Relaxed surfaces of B2Si2O7 (P321)

Miller indices refer to the conventional cell with roughly a = 8.1 Å, c = 8.2 Å. A slab's termination, or an adsorbate's site, needn't be the most stable one. Unless it was free, the lattice is the bulk crystal's, which may come from another functional.

A (0001) slab (12 B, 42 O and 12 Si atoms), relaxed in r2SCAN with the first 33 atoms held:
66
Lattice="7.9895 0 0 -3.9947 6.9191 0 0 0 30.4946" pbc="T T F"
Si 3.995 2.306 11.017
O 3.64 0.821 11.543
O 5.458 2.742 11.543
O 2.886 3.356 11.543
Si 0 4.613 11.898
B 2.654 0.062 12.096
B 6.609 2.267 12.096
B 2.722 4.59 12.096
O 1.408 0.577 12.287
O 6.786 0.931 12.287
O 3.79 5.411 12.287
O -0.393 3.142 12.449
O 1.47 5.008 12.449
O -1.077 5.689 12.449
Si 0 0 12.846
O 0 0 14.447
Si 0 0 16.048
O 2.918 1.23 16.445
O 5.465 1.912 16.445
O 3.601 3.777 16.445
O -0.205 1.508 16.606
O 2.791 5.988 16.606
O -2.586 6.342 16.606
B -1.273 2.329 16.798
B 2.614 4.652 16.798
B -1.341 6.857 16.798
Si 3.995 2.306 16.996
O -1.109 3.563 17.35
O 1.463 4.177 17.35
O -0.354 6.098 17.35
Si 0 4.613 17.877
O 3.995 2.306 18.603
O 0 4.613 19.478
Si 0 0 6.858
O 2.917 1.233 7.248
O 5.464 1.91 7.248
O 3.604 3.777 7.248
O -0.198 1.523 7.397
O 2.775 5.986 7.397
O -2.576 6.329 7.397
B -1.283 2.342 7.596
B 2.608 4.638 7.596
B -1.326 6.859 7.596
Si 3.995 2.306 7.81
O -1.112 3.573 8.139
O 1.456 4.17 8.139
O -0.344 6.095 8.139
Si 0 4.613 8.689
O 3.995 2.306 9.408
O 0 4.613 10.279
Si 3.995 2.306 20.217
O 3.629 0.82 20.72
O 5.465 2.733 20.72
O 2.89 3.366 20.72
Si 0 4.613 21.095
B 2.645 0.061 21.29
B 6.614 2.261 21.29
B 2.725 4.598 21.29
O 1.403 0.58 21.48
O 6.786 0.925 21.48
O 3.795 5.414 21.48
O -0.386 3.137 21.623
O 1.471 5.016 21.623
O -1.085 5.685 21.623
Si 0 0 22.087
O 0 0 23.689

A (0001) slab (24 B, 84 O and 24 Si atoms), relaxed in r2SCAN:
132
Lattice="7.9895 0 0 0 13.8382 0 0 0 32.0956" pbc="T T F"
O 7.984 0.064 6.993
Si 7.986 0.014 8.517
O 3.61 3.745 8.824
O 2.76 5.943 8.834
Si 3.99 6.903 8.819
O 3.777 8.448 8.834
O 1.451 8.815 8.801
O 6.907 8.151 8.879
O 7.595 10.713 8.884
O 2.877 1.224 8.98
O 5.461 1.874 8.985
O 5.433 6.319 8.962
B 2.586 4.548 9.111
B 2.669 9.309 9.101
B 6.721 6.866 9.213
O 7.779 1.48 9.336
B 6.615 11.61 9.286
O 6.798 12.921 9.271
O 1.368 13.256 9.288
B 2.597 13.764 9.344
B 6.717 2.274 9.358
Si 7.987 9.267 9.404
Si 3.986 2.267 9.459
O 1.436 4.179 9.68
O 2.891 10.483 9.675
O 6.826 3.593 9.815
O 7.646 6.09 9.786
O 5.447 11.033 9.757
O 3.658 13.019 9.833
Si 7.983 4.573 10.301
Si 4.006 11.527 10.274
O 0.079 9.163 11.004
O 3.928 2.476 11.062
O 0.127 4.629 11.892
O 3.94 11.368 11.873
Si 3.985 2.311 12.65
Si 0.016 9.201 12.608
O 3.639 0.794 13.085
O 7.639 7.712 13.12
O 6.879 10.249 13.085
O 5.465 2.714 13.157
O 1.461 9.634 13.178
O 2.897 3.313 13.307
Si 0.034 4.592 13.503
Si 3.978 11.483 13.472
B 2.651 0.036 13.636
B 6.71 11.487 13.637
B 6.618 2.239 13.698
B 6.652 6.951 13.669
B 2.612 9.163 13.733
O 1.408 0.551 13.839
B 2.73 4.562 13.811
O 7.778 12.302 13.842
O 6.785 0.91 13.933
O 5.405 7.466 13.85
O 2.8 7.823 13.893
O 7.622 3.114 14.013
O 3.797 5.39 13.99
O 6.911 5.655 14.009
O 5.457 11.899 13.984
O 2.913 12.582 13.993
O 1.472 4.999 14.124
O 3.589 10.039 14.106
Si 0.015 13.799 14.417
Si 4.014 6.919 14.481
O 0.069 13.75 16.021
O 4.063 7.007 16.075
Si 0.019 0 17.615
Si 4.01 6.958 17.679
O 5.467 1.92 17.972
O 7.584 10.718 17.99
O 2.916 1.264 18.086
O 7.791 1.529 18.105
O 3.627 3.806 18.083
O 6.908 8.175 18.103
O 1.462 8.858 18.112
O 2.79 6.009 18.162
O 6.795 12.935 18.202
O 1.411 13.291 18.245
B 6.724 2.357 18.284
O 5.403 6.368 18.257
O 3.783 8.455 18.254
B 2.624 4.68 18.398
B 6.607 11.594 18.363
B 2.658 13.806 18.426
B 6.646 6.884 18.459
B 2.715 9.271 18.459
Si 4.028 2.327 18.592
Si 7.973 9.275 18.624
O 6.891 3.606 18.789
O 1.471 4.205 18.938
O 5.456 11.123 18.917
O 7.634 6.125 19.011
O 2.884 10.508 19.01
O 3.644 13.045 18.976
Si 7.979 4.608 19.446
Si 4.011 11.557 19.488
O 4.122 2.29 20.203
O 7.935 9.389 20.223
O 7.923 4.443 21.033
O 4.074 11.594 21.091
Si 3.989 2.346 21.795
Si 0.012 9.23 21.821
O 3.651 0.829 22.31
O 2.831 3.326 22.281
O 7.653 7.738 22.263
O 1.452 9.725 22.338
O 5.431 2.74 22.416
O 6.886 10.274 22.421
Si 7.981 4.653 22.637
B 2.722 4.645 22.737
Si 3.992 11.49 22.691
O 3.784 5.44 22.759
B 6.592 6.993 22.752
O 5.363 7.501 22.807
O 2.803 7.836 22.824
B 2.62 9.147 22.809
B 2.726 0.053 22.883
B 6.581 2.372 22.984
B 6.663 11.448 22.994
O 1.438 0.6 23.133
O 1.466 5.045 23.111
O 6.872 5.695 23.115
O 3.6 10.044 23.212
O 2.912 12.606 23.217
Si 7.985 0.016 23.276
O 6.755 0.976 23.261
O 7.605 3.174 23.272
O 5.446 11.942 23.294
O 7.772 12.309 23.261
Si 3.991 6.905 23.579
O 3.989 6.856 25.103
